Relaxed surfaces of HfZrO4 (P21)

Miller indices refer to the conventional cell with roughly a = 5.1 Å, b = 5.1 Å, c = 5.3 Å, beta = 90.0°. A slab's termination, or an adsorbate's site, needn't be the most stable one. Unless it was free, the lattice is the bulk crystal's, which may come from another functional.

A (102) slab (8 Hf, 32 O and 8 Zr atoms), relaxed in RPBE:
48
Lattice="5.1533 0 0 0 11.5581 0 0 0 23.7348" pbc="T T F"
O 1.161 4.522 7.409
O 0.934 10.411 7.4
Hf 0.126 6.061 8.104
Zr 2.1 0.229 8.224
O 1.369 7.672 8.184
O 0.939 1.859 8.348
O 4.007 7.808 8.418
O 3.495 1.932 8.486
Hf 2.285 3.559 8.789
O 3.506 5.281 8.802
Zr 0.131 9.344 8.907
O 3.531 10.611 9.117
Zr 2.657 7.202 9.839
O 0.897 5.826 9.931
O 1.021 11.296 9.946
Hf 4.937 1.641 10.09
O 1.139 3.25 10.478
O 1.369 8.745 10.619
O 3.743 3.319 10.771
O 3.939 8.784 10.934
O 3.314 0.82 11.19
Hf 2.686 10.448 11.195
Zr 4.991 4.92 11.501
O 3.29 6.099 11.528
O 0.713 1.39 12.207
Zr 2.415 2.568 12.234
O 0.737 6.669 12.545
Hf 0.109 8.599 12.54
O 1.363 10.263 12.801
O 1.166 4.17 12.963
O 3.946 10.302 13.116
O 3.715 4.239 13.257
Hf 2.361 5.847 13.645
O 3.474 1.663 13.804
O 3.598 7.751 13.789
Zr 0.081 0.287 13.896
O 0.954 8.436 14.618
Zr 2.707 9.703 14.828
O 0.93 2.208 14.933
Hf 4.861 3.93 14.946
O 0.918 5.557 15.249
O 1.431 11.239 15.317
O 3.516 5.63 15.387
Zr 4.677 7.26 15.511
Hf 2.703 1.428 15.63
O 3.946 11.375 15.551
O 3.738 2.966 16.325
O 3.51 8.636 16.335

A (102) slab with H added as an adsorbate (1 H, 8 Hf, 32 O and 8 Zr atoms, net moment 1 μB), relaxed in RPBE with the first 29 atoms held:
49
Lattice="5.1533 0 0 0 11.5581 0 0 0 23.7348" pbc="T T F"
O 0.934 10.411 6.15
O 1.161 4.522 6.159
Hf 0.126 6.061 6.854
O 1.369 7.672 6.934
Zr 2.1 0.229 6.974
O 0.939 1.859 7.098
O 3.495 1.932 7.236
O 4.007 7.808 7.168
Hf 2.285 3.559 7.539
O 3.506 5.281 7.552
Zr 0.131 9.344 7.657
O 3.531 10.611 7.867
Zr 2.657 7.202 8.589
O 0.897 5.826 8.681
O 1.021 11.296 8.696
Hf 4.937 1.641 8.84
O 1.139 3.25 9.228
O 1.369 8.745 9.369
O 3.743 3.319 9.521
O 3.939 8.784 9.684
O 3.314 0.82 9.94
Hf 2.686 10.448 9.945
Zr 4.991 4.92 10.251
O 3.29 6.099 10.278
O 0.713 1.39 10.957
Zr 2.415 2.568 10.984
O 0.737 6.669 11.295
Hf 0.109 8.599 11.29
O 1.363 10.263 11.551
O 1.137 4.158 11.733
O 3.951 10.298 11.924
O 3.692 4.227 12.014
Hf 2.358 5.841 12.384
O 3.569 7.733 12.546
Zr 0.155 0.313 12.6
O 3.529 1.637 12.602
O 0.936 8.43 13.376
Zr 2.663 9.595 13.563
Hf 4.845 3.956 13.703
O 0.941 2.268 13.775
O 0.907 5.571 14.008
O 1.527 11.245 14.1
O 3.493 5.619 14.152
Zr 4.669 7.234 14.279
Hf 2.679 1.494 14.374
O 4.068 11.375 14.534
O 3.73 2.987 15.108
O 3.491 8.643 15.116
H 4.719 11.097 15.198

A (10-2) slab (8 Hf, 32 O and 8 Zr atoms), relaxed in RPBE:
48
Lattice="5.1533 0 0 0 11.5516 0 0 0 23.7167" pbc="T T F"
O 3.555 2.406 7.404
O 3.699 8.291 7.355
Zr 2.683 6.726 8.037
Hf 4.676 1.022 8.247
O 3.925 5.135 8.155
O 3.477 10.953 8.325
O 1.419 4.953 8.416
O 0.873 10.849 8.476
O 0.888 7.478 8.732
Zr 4.82 9.215 8.764
Hf 2.715 3.456 8.908
O 1.028 2.12 9.106
Hf 0.072 5.628 9.801
O 3.64 1.512 9.945
O 3.48 7.033 9.878
Zr 2.342 11.158 10.059
O 3.718 9.583 10.49
O 3.968 4.073 10.577
O 1.174 9.461 10.759
O 1.387 3.991 10.909
O 0.744 0.41 11.222
Zr 0.133 2.348 11.205
O 0.749 6.685 11.462
Hf 2.426 7.89 11.49
Hf 5.002 10.231 12.227
O 3.325 11.436 12.255
Zr 2.71 4.221 12.511
O 3.32 6.16 12.494
O 3.963 2.578 12.808
O 3.75 8.66 12.958
O 1.392 2.496 13.14
O 1.141 8.538 13.226
Zr 4.919 6.962 13.658
O 1.063 5.057 13.772
O 0.903 11.088 13.839
Hf 2.649 0.941 13.915
O 3.604 4.449 14.611
Hf 0.139 3.114 14.809
Zr 2.243 8.906 14.952
O 3.464 10.643 14.985
O 3.45 7.272 15.24
O 3.995 1.616 15.3
O 0.9 7.168 15.392
Hf 2.099 5.547 15.47
O 1.348 1.435 15.562
Zr 0.107 11.395 15.68
O 0.978 4.163 16.313
O 1.123 9.83 16.362

A (10-2) slab with H added as an adsorbate (1 H, 8 Hf, 32 O and 8 Zr atoms, net moment 1 μB), relaxed in RPBE with the first 28 atoms held:
49
Lattice="5.1533 0 0 0 11.5516 0 0 0 23.7167" pbc="T T F"
O 3.699 8.291 6.105
O 3.555 2.406 6.154
Zr 2.683 6.726 6.787
O 3.925 5.135 6.905
Hf 4.676 1.022 6.997
O 3.477 10.953 7.075
O 1.419 4.953 7.166
O 0.873 10.849 7.226
O 0.888 7.478 7.482
Zr 4.82 9.215 7.514
Hf 2.715 3.456 7.658
O 1.028 2.12 7.856
Hf 0.072 5.628 8.551
O 3.48 7.033 8.628
O 3.64 1.512 8.695
Zr 2.342 11.158 8.809
O 3.718 9.583 9.24
O 3.968 4.073 9.327
O 1.174 9.461 9.509
O 1.387 3.991 9.659
O 0.744 0.41 9.972
Zr 0.133 2.348 9.955
O 0.749 6.685 10.212
Hf 2.426 7.89 10.24
Hf 5.002 10.231 10.977
O 3.325 11.436 11.005
O 3.32 6.16 11.244
Zr 2.71 4.221 11.261
O 3.982 2.621 11.534
O 3.735 8.67 11.705
O 1.393 2.461 11.932
O 1.116 8.551 11.983
Zr 4.878 6.977 12.404
O 1.032 5.043 12.502
Hf 2.589 0.826 12.64
O 0.818 11.171 12.633
O 3.567 4.434 13.365
Hf 0.039 3.113 13.495
Zr 2.138 8.859 13.761
O 3.27 10.608 13.846
O 3.978 1.559 13.959
O 3.372 7.231 13.985
Hf 2.036 5.515 14.216
O 0.815 7.107 14.155
O 1.348 1.436 14.45
Zr 5.073 11.226 14.605
O 0.946 4.084 15.031
H 1.838 1.795 15.205
O 0.972 9.672 15.18

A (10-2) slab with H added as an adsorbate (1 H, 8 Hf, 32 O and 8 Zr atoms, net moment 1 μB), relaxed in RPBE with the first 28 atoms held:
49
Lattice="5.1533 0 0 0 11.5516 0 0 0 23.7167" pbc="T T F"
O 3.699 8.291 6.105
O 3.555 2.406 6.154
Zr 2.683 6.726 6.787
O 3.925 5.135 6.905
Hf 4.676 1.022 6.997
O 3.477 10.953 7.075
O 1.419 4.953 7.166
O 0.873 10.849 7.226
O 0.888 7.478 7.482
Zr 4.82 9.215 7.514
Hf 2.715 3.456 7.658
O 1.028 2.12 7.856
Hf 0.072 5.628 8.551
O 3.48 7.033 8.628
O 3.64 1.512 8.695
Zr 2.342 11.158 8.809
O 3.718 9.583 9.24
O 3.968 4.073 9.327
O 1.174 9.461 9.509
O 1.387 3.991 9.659
O 0.744 0.41 9.972
Zr 0.133 2.348 9.955
O 0.749 6.685 10.212
Hf 2.426 7.89 10.24
Hf 5.002 10.231 10.977
O 3.325 11.436 11.005
O 3.32 6.16 11.244
Zr 2.71 4.221 11.261
O 3.978 2.578 11.566
O 3.768 8.648 11.696
O 1.402 2.448 11.832
O 1.16 8.541 11.965
Zr 4.998 6.912 12.375
O 0.994 4.97 12.56
O 0.912 11.091 12.586
Hf 2.645 0.921 12.659
Hf 0.112 3.104 13.43
O 3.565 4.399 13.36
Zr 2.269 8.897 13.691
O 3.483 10.642 13.729
O 3.992 1.609 14.019
O 3.543 7.284 13.989
O 0.98 7.175 14.113
O 1.333 1.48 14.298
Hf 2.293 5.663 14.326
Zr 0.115 11.4 14.422
O 0.852 4.162 15.113
O 1.152 9.849 15.089
H 1.077 3.739 15.951

A (102) slab with H2O added as an adsorbate (2 H, 16 Hf, 65 O and 16 Zr atoms), relaxed in r2SCAN with the first 28 atoms held:
99
Lattice="10.1568 0 0 0 11.3957 0 0 0 23.5897" pbc="T T F"
O 0.901 10.253 6.13
O 5.979 10.254 6.131
O 1.187 4.445 6.167
O 6.266 4.445 6.167
Hf 0.137 5.96 6.826
Hf 5.215 5.96 6.826
Zr 2.077 0.209 6.938
Zr 7.156 0.21 6.939
O 1.362 7.553 6.922
O 6.44 7.553 6.923
O 0.934 1.822 7.104
O 6.013 1.822 7.105
O 3.954 7.669 7.114
O 9.032 7.669 7.114
O 3.455 1.872 7.21
O 8.534 1.873 7.21
Hf 2.269 3.481 7.553
Hf 7.346 3.481 7.553
O 3.489 5.185 7.587
O 8.568 5.185 7.588
Zr 0.126 9.191 7.636
Zr 5.204 9.191 7.636
O 3.465 10.43 7.852
O 8.544 10.432 7.852
Zr 7.708 7.071 8.55
O 0.899 5.728 8.636
O 5.978 5.728 8.635
Zr 2.63 7.07 8.551
O 0.997 11.088 8.648
O 6.067 11.096 8.657
Hf 4.86 1.572 8.822
Hf 9.95 1.572 8.809
O 1.09 3.191 9.194
O 6.167 3.185 9.198
O 1.343 8.584 9.348
O 8.72 3.233 9.438
O 6.42 8.588 9.351
O 3.643 3.226 9.477
O 3.886 8.617 9.608
O 8.961 8.608 9.598
O 3.238 0.779 9.907
O 8.31 0.781 9.884
Hf 2.646 10.264 9.885
Hf 7.716 10.262 9.889
Zr 9.972 4.81 10.139
Zr 4.893 4.804 10.158
O 3.203 5.997 10.238
O 8.273 5.98 10.238
O 0.671 1.297 10.801
O 5.759 1.319 10.865
Zr 7.443 2.49 10.924
Zr 2.358 2.474 10.99
O 0.68 6.525 11.214
O 5.763 6.525 11.227
Hf 0.102 8.435 11.194
Hf 5.186 8.447 11.21
O 1.351 10.08 11.485
O 6.432 10.092 11.503
O 1.101 4.094 11.616
O 6.181 4.063 11.63
O 8.963 10.103 11.737
O 3.891 10.127 11.765
O 8.706 4.11 11.871
O 3.62 4.153 11.889
Hf 7.392 5.717 12.275
Hf 2.338 5.764 12.262
O 3.532 7.617 12.438
O 8.598 7.588 12.436
Zr 0.111 0.227 12.503
O 8.56 1.605 12.47
O 3.534 1.66 12.511
Zr 5.161 0.261 12.573
O 0.932 8.257 13.243
O 1.052 2.13 13.293
O 6.007 8.279 13.251
Zr 7.745 9.509 13.448
O 6.109 2.168 13.548
Hf 4.792 3.799 13.529
Hf 9.943 3.817 13.46
Zr 2.671 9.518 13.463
O 0.93 5.416 13.865
O 5.993 5.421 13.873
O 1.415 11.044 13.945
O 8.572 5.423 13.981
O 3.471 5.49 13.988
O 6.521 11.062 13.99
Zr 9.687 7.076 14.131
Zr 4.622 7.09 14.153
O 9.003 11.13 14.151
O 3.892 11.171 14.197
Hf 7.812 1.336 14.271
Hf 2.644 1.36 14.35
O 9.086 2.719 14.979
O 3.759 2.875 14.956
O 3.45 8.449 14.964
O 8.521 8.428 14.95
H 0.326 2.107 15.755
O 1.245 1.848 16.082
H 1.566 2.595 16.6

A (102) slab with H2O added as an adsorbate (2 H, 16 Hf, 65 O and 16 Zr atoms), relaxed in r2SCAN with the first 28 atoms held:
99
Lattice="10.1568 0 0 0 11.3957 0 0 0 23.5897" pbc="T T F"
O 0.901 10.253 6.13
O 5.979 10.254 6.131
O 1.187 4.445 6.167
O 6.266 4.445 6.167
Hf 0.137 5.96 6.826
Hf 5.215 5.96 6.826
Zr 2.077 0.209 6.938
Zr 7.156 0.21 6.939
O 1.362 7.553 6.922
O 6.44 7.553 6.923
O 0.934 1.822 7.104
O 6.013 1.822 7.105
O 3.954 7.669 7.114
O 9.032 7.669 7.114
O 3.455 1.872 7.21
O 8.534 1.873 7.21
Hf 2.269 3.481 7.553
Hf 7.346 3.481 7.553
O 3.489 5.185 7.587
O 8.568 5.185 7.588
Zr 0.126 9.191 7.636
Zr 5.204 9.191 7.636
O 3.465 10.43 7.852
O 8.544 10.432 7.852
Zr 7.708 7.071 8.55
O 0.899 5.728 8.636
O 5.978 5.728 8.635
Zr 2.63 7.07 8.551
O 0.98 11.093 8.656
O 6.069 11.097 8.651
Hf 4.86 1.559 8.812
Hf 9.939 1.562 8.814
O 1.089 3.18 9.195
O 6.177 3.189 9.203
O 1.335 8.575 9.346
O 6.416 8.584 9.343
O 3.656 3.238 9.441
O 8.729 3.236 9.455
O 3.868 8.601 9.596
O 8.962 8.606 9.603
O 3.219 0.77 9.862
O 8.297 0.794 9.885
Hf 2.608 10.242 9.9
Hf 7.725 10.26 9.883
Zr 4.95 4.789 10.172
Zr 9.988 4.793 10.166
O 3.215 5.966 10.247
O 8.302 5.984 10.237
O 5.731 1.34 10.847
O 0.67 1.314 10.859
Zr 2.369 2.489 10.913
Zr 7.44 2.501 10.936
O 5.767 6.523 11.227
Hf 5.171 8.439 11.188
O 0.694 6.502 11.273
Hf 0.029 8.399 11.278
O 1.322 10.037 11.528
O 6.395 10.105 11.455
O 1.127 4.065 11.635
O 6.211 4.084 11.653
O 3.851 10.104 11.737
O 8.947 10.164 11.719
O 3.67 4.094 11.883
O 8.702 4.132 11.887
Hf 2.392 5.737 12.175
Hf 7.481 5.821 12.284
O 3.398 1.55 12.443
O 3.498 7.608 12.428
O 8.504 7.683 12.373
Zr 5.134 0.22 12.513
O 8.566 1.657 12.503
Zr 0.092 0.232 12.554
O 5.937 8.322 13.214
O 0.853 8.265 13.346
Zr 7.721 9.494 13.409
O 6.025 2.12 13.473
Hf 4.871 3.852 13.523
Zr 2.626 9.498 13.466
O 0.939 2.127 13.565
Hf 9.788 3.737 13.556
O 6.049 5.473 13.888
O 8.718 5.537 13.942
O 6.468 11.039 13.935
O 1.047 5.26 14.016
O 3.493 5.49 13.955
O 1.407 11.043 13.992
Zr 4.63 7.124 14.15
O 3.888 11.143 14.169
O 8.959 11.137 14.155
Hf 7.718 1.31 14.265
Hf 2.688 1.353 14.271
Zr 9.753 7.165 14.541
H 1.785 5.17 14.64
O 3.746 2.89 14.888
O 8.716 2.862 14.958
O 3.448 8.448 14.961
O 8.345 8.464 14.963
O 0.433 6.88 16.292
H 0.474 7.345 17.126

A (102) slab with H2O added as an adsorbate (2 H, 16 Hf, 65 O and 16 Zr atoms), relaxed in r2SCAN with the first 28 atoms held:
99
Lattice="10.1568 0 0 0 11.3957 0 0 0 23.5897" pbc="T T F"
O 0.901 10.253 6.13
O 5.979 10.254 6.131
O 1.187 4.445 6.167
O 6.266 4.445 6.167
Hf 0.137 5.96 6.826
Hf 5.215 5.96 6.826
Zr 2.077 0.209 6.938
Zr 7.156 0.21 6.939
O 1.362 7.553 6.922
O 6.44 7.553 6.923
O 0.934 1.822 7.104
O 6.013 1.822 7.105
O 3.954 7.669 7.114
O 9.032 7.669 7.114
O 3.455 1.872 7.21
O 8.534 1.873 7.21
Hf 2.269 3.481 7.553
Hf 7.346 3.481 7.553
O 3.489 5.185 7.587
O 8.568 5.185 7.588
Zr 0.126 9.191 7.636
Zr 5.204 9.191 7.636
O 3.465 10.43 7.852
O 8.544 10.432 7.852
Zr 7.708 7.071 8.55
O 0.899 5.728 8.636
O 5.978 5.728 8.635
Zr 2.63 7.07 8.551
O 0.986 11.095 8.653
O 6.066 11.095 8.653
Hf 4.865 1.571 8.813
Hf 9.941 1.569 8.814
O 1.092 3.186 9.195
O 6.174 3.192 9.203
O 1.34 8.59 9.346
O 6.416 8.587 9.348
O 3.655 3.242 9.449
O 8.727 3.238 9.456
O 3.879 8.607 9.599
O 8.955 8.609 9.598
O 3.222 0.784 9.861
O 8.3 0.789 9.872
Hf 2.634 10.26 9.881
Hf 7.719 10.264 9.886
Zr 4.918 4.813 10.176
Zr 9.982 4.811 10.161
O 3.218 5.979 10.243
O 8.285 5.986 10.247
O 0.666 1.321 10.848
O 5.741 1.329 10.851
Zr 2.369 2.493 10.92
Zr 7.438 2.506 10.934
O 0.695 6.518 11.2
O 5.779 6.533 11.241
Hf 0.079 8.423 11.218
Hf 5.178 8.44 11.198
O 1.347 10.083 11.5
O 6.416 10.093 11.485
O 1.114 4.061 11.632
O 6.196 4.082 11.661
O 3.876 10.118 11.727
O 8.957 10.127 11.735
O 3.638 4.103 11.898
O 8.715 4.135 11.909
Hf 2.324 5.726 12.264
Hf 7.444 5.774 12.302
O 3.429 1.55 12.445
O 3.52 7.612 12.438
O 8.592 7.622 12.449
Zr 0.083 0.24 12.534
Zr 5.174 0.23 12.536
O 8.524 1.589 12.455
O 0.903 8.277 13.218
O 5.953 8.318 13.265
Zr 2.639 9.525 13.408
O 0.953 2.125 13.517
O 6.03 2.124 13.496
Hf 4.831 3.842 13.535
Hf 9.89 3.837 13.546
Zr 7.744 9.502 13.456
O 0.937 5.432 13.847
O 6 5.473 13.895
O 3.484 5.481 13.979
O 8.584 5.509 14.023
O 1.405 11.029 13.977
O 6.492 11.042 13.974
Zr 4.601 7.1 14.152
O 3.888 11.114 14.165
O 8.978 11.15 14.169
Hf 2.681 1.343 14.254
Hf 7.756 1.349 14.26
Zr 9.754 7.114 14.269
O 3.742 2.854 14.906
O 8.8 2.865 14.927
O 3.282 8.366 14.99
O 8.473 8.46 14.975
H 1.909 7.836 15.704
O 0.98 7.58 16.019
H 0.653 8.324 16.536

A (102) slab with NH3 added as an adsorbate (3 H, 16 Hf, 1 N, 64 O and 16 Zr atoms), relaxed in r2SCAN with the first 28 atoms held:
100
Lattice="10.1568 0 0 0 11.3957 0 0 0 23.5897" pbc="T T F"
O 0.901 10.253 6.13
O 5.979 10.254 6.131
O 1.187 4.445 6.167
O 6.266 4.445 6.167
Hf 0.137 5.96 6.826
Hf 5.215 5.96 6.826
Zr 2.077 0.209 6.938
Zr 7.156 0.21 6.939
O 1.362 7.553 6.922
O 6.44 7.553 6.923
O 0.934 1.822 7.104
O 6.013 1.822 7.105
O 3.954 7.669 7.114
O 9.032 7.669 7.114
O 3.455 1.872 7.21
O 8.534 1.873 7.21
Hf 2.269 3.481 7.553
Hf 7.346 3.481 7.553
O 3.489 5.185 7.587
O 8.568 5.185 7.588
Zr 0.126 9.191 7.636
Zr 5.204 9.191 7.636
O 3.465 10.43 7.852
O 8.544 10.432 7.852
Zr 7.708 7.071 8.55
O 0.899 5.728 8.636
O 5.978 5.728 8.635
Zr 2.63 7.07 8.551
O 0.986 11.094 8.654
O 6.067 11.096 8.653
Hf 4.865 1.57 8.814
Hf 9.941 1.568 8.814
O 1.091 3.185 9.194
O 6.173 3.192 9.201
O 1.34 8.588 9.346
O 6.419 8.587 9.348
O 3.653 3.239 9.45
O 8.728 3.238 9.454
O 3.879 8.609 9.598
O 8.96 8.609 9.6
O 3.224 0.781 9.865
O 8.3 0.79 9.875
Hf 2.63 10.257 9.886
Hf 7.723 10.265 9.886
Zr 4.912 4.814 10.173
Zr 9.982 4.811 10.159
O 3.21 5.978 10.244
O 8.284 5.986 10.242
O 0.67 1.316 10.847
O 5.742 1.332 10.85
Zr 2.367 2.493 10.921
Zr 7.438 2.509 10.932
O 0.693 6.517 11.213
O 5.771 6.532 11.235
Hf 0.076 8.421 11.226
Hf 5.179 8.445 11.194
O 1.345 10.073 11.507
O 6.416 10.1 11.477
O 1.11 4.059 11.629
O 6.192 4.082 11.655
O 3.876 10.116 11.735
O 8.958 10.131 11.735
O 3.634 4.109 11.903
O 8.709 4.14 11.899
Hf 2.321 5.726 12.275
Hf 7.437 5.777 12.291
O 3.438 1.561 12.447
O 3.516 7.61 12.436
O 8.586 7.625 12.434
Zr 0.092 0.237 12.539
Zr 5.175 0.23 12.533
O 8.537 1.604 12.459
O 5.972 8.31 13.242
O 0.905 8.271 13.255
Zr 2.651 9.516 13.432
O 0.958 2.121 13.51
O 6.035 2.128 13.497
Hf 4.829 3.84 13.536
Hf 9.883 3.822 13.532
Zr 7.748 9.501 13.45
O 0.933 5.406 13.857
O 6.004 5.463 13.891
O 3.482 5.487 13.992
O 8.576 5.502 14.013
O 1.414 11.031 13.983
O 6.498 11.043 13.967
Zr 4.616 7.104 14.138
O 3.898 11.128 14.167
O 8.983 11.152 14.167
Hf 2.688 1.345 14.254
Hf 7.76 1.35 14.257
Zr 9.739 7.099 14.271
O 3.742 2.859 14.918
O 8.808 2.862 14.936
O 3.367 8.403 14.982
O 8.466 8.453 14.969
H 1.81 7.68 15.902
N 0.924 7.255 16.218
H 1.166 6.355 16.619
H 0.542 7.84 16.954

A (102) slab with NH3 added as an adsorbate (3 H, 16 Hf, 1 N, 64 O and 16 Zr atoms), relaxed in r2SCAN with the first 28 atoms held:
100
Lattice="10.1568 0 0 0 11.3957 0 0 0 23.5897" pbc="T T F"
O 0.901 10.253 6.13
O 5.979 10.254 6.131
O 1.187 4.445 6.167
O 6.266 4.445 6.167
Hf 0.137 5.96 6.826
Hf 5.215 5.96 6.826
Zr 2.077 0.209 6.938
Zr 7.156 0.21 6.939
O 1.362 7.553 6.922
O 6.44 7.553 6.923
O 0.934 1.822 7.104
O 6.013 1.822 7.105
O 3.954 7.669 7.114
O 9.032 7.669 7.114
O 3.455 1.872 7.21
O 8.534 1.873 7.21
Hf 2.269 3.481 7.553
Hf 7.346 3.481 7.553
O 3.489 5.185 7.587
O 8.568 5.185 7.588
Zr 0.126 9.191 7.636
Zr 5.204 9.191 7.636
O 3.465 10.43 7.852
O 8.544 10.432 7.852
Zr 7.708 7.071 8.55
O 0.899 5.728 8.636
O 5.978 5.728 8.635
Zr 2.63 7.07 8.551
O 0.993 11.091 8.651
O 6.068 11.095 8.656
Hf 4.862 1.571 8.817
Hf 9.949 1.573 8.813
O 1.089 3.192 9.195
O 6.167 3.188 9.196
O 1.342 8.584 9.348
O 8.722 3.236 9.442
O 6.421 8.589 9.35
O 3.646 3.23 9.466
O 3.885 8.615 9.605
O 8.96 8.612 9.601
O 3.234 0.78 9.888
O 8.31 0.783 9.88
Hf 2.643 10.264 9.885
Hf 7.716 10.266 9.89
Zr 4.894 4.81 10.159
Zr 9.978 4.807 10.151
O 3.199 5.992 10.239
O 8.276 5.979 10.239
O 0.673 1.311 10.826
O 5.753 1.321 10.854
Zr 7.44 2.496 10.922
Zr 2.371 2.481 10.971
O 0.677 6.522 11.215
O 5.763 6.528 11.223
Hf 0.101 8.438 11.197
Hf 5.186 8.448 11.205
O 1.346 10.084 11.483
O 6.428 10.095 11.499
O 1.104 4.079 11.633
O 6.182 4.069 11.63
O 8.962 10.112 11.749
O 3.887 10.125 11.755
O 3.622 4.146 11.888
O 8.705 4.113 11.882
Hf 7.394 5.725 12.272
Hf 2.325 5.754 12.269
O 3.533 7.614 12.434
O 8.598 7.601 12.435
Zr 0.105 0.237 12.521
O 3.488 1.629 12.487
O 8.542 1.598 12.461
Zr 5.15 0.266 12.56
O 0.938 8.251 13.235
O 6.009 8.278 13.249
O 1 2.124 13.407
Zr 2.672 9.512 13.45
O 6.067 2.153 13.518
Hf 4.787 3.809 13.531
Hf 9.913 3.816 13.499
Zr 7.74 9.518 13.452
O 0.916 5.422 13.875
O 5.986 5.424 13.875
O 1.41 11.018 13.948
O 3.463 5.49 13.988
O 8.555 5.453 13.983
O 6.504 11.056 13.982
Zr 4.617 7.091 14.146
Zr 9.687 7.085 14.131
O 3.888 11.164 14.194
O 8.993 11.152 14.178
Hf 7.78 1.351 14.259
Hf 2.644 1.346 14.365
O 3.747 2.871 14.946
O 8.949 2.788 14.968
O 3.446 8.448 14.963
O 8.531 8.448 14.956
H 0.42 1.879 15.984
N 1.273 1.394 16.292
H 0.986 0.453 16.544
H 1.614 1.862 17.123

A (102) slab (16 Hf, 64 O and 16 Zr atoms), relaxed in r2SCAN with the first 28 atoms held:
96
Lattice="10.1568 0 0 0 11.3957 0 0 0 23.5897" pbc="T T F"
O 0.901 10.253 6.13
O 5.979 10.254 6.131
O 1.187 4.445 6.167
O 6.266 4.445 6.167
Hf 0.137 5.96 6.826
Hf 5.215 5.96 6.826
Zr 2.077 0.209 6.938
Zr 7.156 0.21 6.939
O 1.362 7.553 6.922
O 6.44 7.553 6.923
O 0.934 1.822 7.104
O 6.013 1.822 7.105
O 3.954 7.669 7.114
O 9.032 7.669 7.114
O 3.455 1.872 7.21
O 8.534 1.873 7.21
Hf 2.269 3.481 7.553
Hf 7.346 3.481 7.553
O 3.489 5.185 7.587
O 8.568 5.185 7.588
Zr 0.126 9.191 7.636
Zr 5.204 9.191 7.636
O 3.465 10.43 7.852
O 8.544 10.432 7.852
Zr 7.708 7.071 8.55
O 0.899 5.728 8.636
O 5.978 5.728 8.635
Zr 2.63 7.07 8.551
O 0.988 11.095 8.654
O 6.066 11.095 8.654
Hf 4.865 1.57 8.814
Hf 9.943 1.57 8.813
O 1.09 3.19 9.196
O 6.169 3.191 9.197
O 1.343 8.588 9.349
O 6.421 8.588 9.35
O 3.648 3.238 9.448
O 8.726 3.238 9.448
O 3.883 8.61 9.601
O 8.961 8.61 9.6
O 3.224 0.785 9.871
O 8.302 0.786 9.871
Hf 2.64 10.263 9.887
Hf 7.719 10.263 9.887
Zr 4.902 4.811 10.164
Zr 9.98 4.811 10.163
O 3.201 5.981 10.243
O 8.28 5.982 10.243
O 0.662 1.328 10.847
O 5.741 1.328 10.848
Zr 2.362 2.498 10.927
Zr 7.441 2.499 10.926
O 0.685 6.524 11.218
O 5.763 6.524 11.219
Hf 0.101 8.442 11.203
Hf 5.18 8.442 11.203
O 1.344 10.095 11.49
O 6.422 10.096 11.49
O 1.108 4.071 11.642
O 6.187 4.071 11.643
O 3.882 10.118 11.741
O 8.96 10.118 11.741
O 3.63 4.119 11.894
O 8.708 4.119 11.894
Hf 2.325 5.74 12.276
Hf 7.404 5.74 12.276
O 3.527 7.611 12.436
O 8.606 7.611 12.436
Zr 0.091 0.239 12.54
Zr 5.169 0.239 12.541
O 3.438 1.582 12.455
O 8.517 1.583 12.455
O 0.927 8.272 13.238
O 6.006 8.273 13.237
O 0.95 2.124 13.503
O 6.028 2.125 13.504
Hf 4.808 3.829 13.538
Hf 9.886 3.828 13.537
Zr 2.665 9.515 13.453
Zr 7.743 9.515 13.454
O 0.915 5.437 13.88
O 5.994 5.437 13.881
O 3.473 5.488 13.986
O 8.551 5.488 13.986
O 1.415 11.036 13.976
O 6.493 11.037 13.976
Zr 4.616 7.1 14.151
Zr 9.694 7.1 14.152
O 3.901 11.152 14.168
O 8.979 11.152 14.168
Hf 2.677 1.349 14.264
Hf 7.755 1.349 14.264
O 3.727 2.865 14.924
O 8.805 2.865 14.924
O 3.44 8.453 14.959
O 8.518 8.453 14.959
